Relaxed structures: P-421c Pd4Se(001) on P-421c Pd4S(001)

1 cell of Pd4Se(001) on 1 of Pd4S(001), with [010] along [100]; the film is strained by −2.3% and −2.3% in the plane and +3.7% along its normal. The learned potential PET-MAD placed the film on the substrate, for up to three pairs of terminations. DFT then relaxed up to 6 Å on each side of the interface, with the rest of the substrate held and the rest of the film rigid, and the same atoms of each slab alone.

The interface (40 Pd, 5 S and 5 Se atoms), relaxed in r2SCAN+rVV10:
50
Lattice="5.1356 0 0 0 5.1356 0 0 0 40.96" pbc="T T F"
S 2.581 2.565 6.523
Pd 3.725 0.751 7.349
Pd 1.427 4.378 7.34
Pd 1.153 1.764 8.181
Pd 4.003 3.361 8.187
S 0.001 0.001 9.224
Pd 3.299 1.227 10.057
Pd 1.836 3.902 10.052
Pd 0.748 1.368 11.072
Pd 4.386 3.766 11.074
S 2.568 2.568 11.942
Pd 3.76 0.757 12.825
Pd 1.376 4.378 12.825
Pd 1.192 1.81 13.86
Pd 3.944 3.325 13.86
S 5.132 5.125 14.762
Pd 3.324 1.201 15.579
Pd 1.824 3.938 15.627
Pd 0.766 1.402 16.618
Pd 4.381 3.74 16.688
S 2.487 2.61 17.61
Pd 3.81 0.775 18.31
Pd 1.333 4.556 18.391
Pd 0.987 2.026 19.392
Pd 3.688 3.299 19.442
Pd 2.784 0.66 20.762
Pd 0.365 4.582 20.874
Pd 5.098 2.005 21.874
Pd 2.588 3.211 21.894
Se 3.953 5.091 22.731
Pd 1.982 1.151 23.632
Pd 0.671 3.881 23.732
Pd 4.552 1.283 24.795
Pd 3.24 3.734 24.799
Se 1.347 2.48 25.684
Pd 2.546 0.588 26.606
Pd 0.132 4.386 26.609
Pd 5.117 1.813 27.725
Pd 2.689 3.155 27.723
Se 3.902 5.051 28.638
Pd 2 1.127 29.542
Pd 0.67 3.841 29.545
Pd 4.559 1.251 30.637
Pd 3.244 3.717 30.639
Se 1.338 2.478 31.537
Pd 2.529 0.619 32.555
Pd 0.144 4.343 32.55
Pd 5.063 1.783 33.457
Pd 2.743 3.177 33.464
Se 3.905 5.047 34.485

The strained slab of P-421c Pd4Se(001) alone (20 Pd and 5 Se atoms), relaxed in r2SCAN+rVV10:
25
Lattice="5.1356 0 0 0 5.1356 0 0 0 26.88" pbc="T T F"
Pd 2.47 0.652 6.631
Pd 0.219 4.272 6.631
Pd 0.035 1.785 7.58
Pd 2.654 3.139 7.58
Se 3.912 5.03 8.389
Pd 2.009 1.116 9.404
Pd 0.682 3.81 9.403
Pd 4.57 1.23 10.507
Pd 3.256 3.697 10.51
Se 1.343 2.464 11.406
Pd 2.554 0.566 12.317
Pd 0.139 4.365 12.32
Pd 5.124 1.791 13.436
Pd 2.697 3.134 13.433
Se 3.91 5.03 14.348
Pd 2.008 1.105 15.252
Pd 0.677 3.82 15.255
Pd 4.567 1.23 16.348
Pd 3.252 3.696 16.35
Se 1.346 2.457 17.248
Pd 2.537 0.598 18.265
Pd 0.152 4.322 18.261
Pd 5.071 1.762 19.168
Pd 2.75 3.156 19.175
Se 3.912 5.026 20.195

The interface (40 Pd, 5 S and 5 Se atoms), relaxed in r2SCAN+rVV10:
50
Lattice="5.1356 0 0 0 5.1356 0 0 0 40.96" pbc="T T F"
Pd 3.708 0.777 6.769
Pd 1.426 4.351 6.767
Pd 1.223 1.835 7.625
Pd 3.909 3.294 7.624
S 0 5.132 8.405
Pd 3.316 1.217 9.426
Pd 1.822 3.913 9.427
Pd 0.754 1.359 10.436
Pd 4.383 3.774 10.438
S 2.568 2.567 11.312
Pd 3.76 0.757 12.183
Pd 1.376 4.378 12.183
Pd 1.192 1.81 13.219
Pd 3.944 3.325 13.219
S 0 0 14.101
Pd 3.316 1.181 14.966
Pd 1.808 3.938 14.971
Pd 0.75 1.368 16.002
Pd 4.373 3.741 16.004
S 2.558 2.558 16.883
Pd 3.743 0.736 17.747
Pd 1.365 4.37 17.755
Pd 1.168 1.803 18.794
Pd 3.928 3.3 18.8
S 5.118 5.117 19.644
Pd 3.274 1.145 20.523
Pd 1.81 3.936 20.532
Pd 0.655 1.313 21.595
Pd 4.426 3.763 21.596
Se 2.544 2.535 22.5
Pd 3.755 0.631 23.427
Pd 1.327 4.437 23.425
Pd 1.185 1.871 24.531
Pd 3.897 3.196 24.534
Se 5.111 5.099 25.437
Pd 3.211 1.173 26.344
Pd 1.874 3.894 26.347
Pd 0.643 1.316 27.46
Pd 4.436 3.743 27.463
Se 2.539 2.529 28.375
Pd 3.75 0.627 29.279
Pd 1.329 4.432 29.282
Pd 1.204 1.87 30.377
Pd 3.874 3.186 30.375
Se 5.101 5.1 31.275
Pd 3.242 1.155 32.292
Pd 1.83 3.906 32.288
Pd 0.665 1.369 33.202
Pd 4.406 3.689 33.195
Se 2.534 2.531 34.222

The interface (40 Pd, 5 S and 5 Se atoms), relaxed in r2SCAN+rVV10:
50
Lattice="5.1356 0 0 0 5.1356 0 0 0 40.96" pbc="T T F"
Pd 1.194 1.847 6.608
Pd 3.968 3.285 6.619
S 0.015 0 7.227
Pd 3.381 1.124 8.146
Pd 1.77 3.993 8.158
Pd 0.793 1.371 9.252
Pd 4.358 3.753 9.262
S 2.569 2.567 10.126
Pd 3.763 0.766 10.992
Pd 1.383 4.374 10.995
Pd 1.192 1.81 12.025
Pd 3.944 3.325 12.025
S 0 0 12.907
Pd 3.325 1.192 13.789
Pd 1.81 3.944 13.789
Pd 0.756 1.386 14.82
Pd 4.373 3.754 14.839
S 2.569 2.563 15.713
Pd 1.39 4.368 16.541
Pd 3.77 0.78 16.579
Pd 1.158 1.764 17.626
Pd 3.99 3.379 17.678
S 5.107 0.05 18.631
Pd 1.769 3.914 19.238
Pd 3.266 1.243 19.293
Pd 0.753 1.368 20.536
Pd 4.28 3.965 20.535
Pd 3.158 1.571 21.922
Pd 1.878 4.093 21.875
Se 0.036 2.729 22.533
Pd 3.967 4.621 23.548
Pd 1.174 0.892 23.648
Pd 3.826 2.092 24.702
Pd 1.37 3.436 24.685
Se 2.622 0.178 25.584
Pd 0.721 1.401 26.509
Pd 4.52 4.122 26.512
Pd 3.289 1.544 27.626
Pd 1.946 3.971 27.629
Se 0.049 2.757 28.541
Pd 1.26 0.855 29.445
Pd 3.975 4.66 29.448
Pd 3.851 2.099 30.542
Pd 1.385 3.414 30.541
Se 2.612 0.193 31.441
Pd 0.753 1.383 32.458
Pd 4.476 4.135 32.454
Pd 3.311 1.597 33.368
Pd 1.917 3.918 33.361
Se 0.045 2.759 34.388
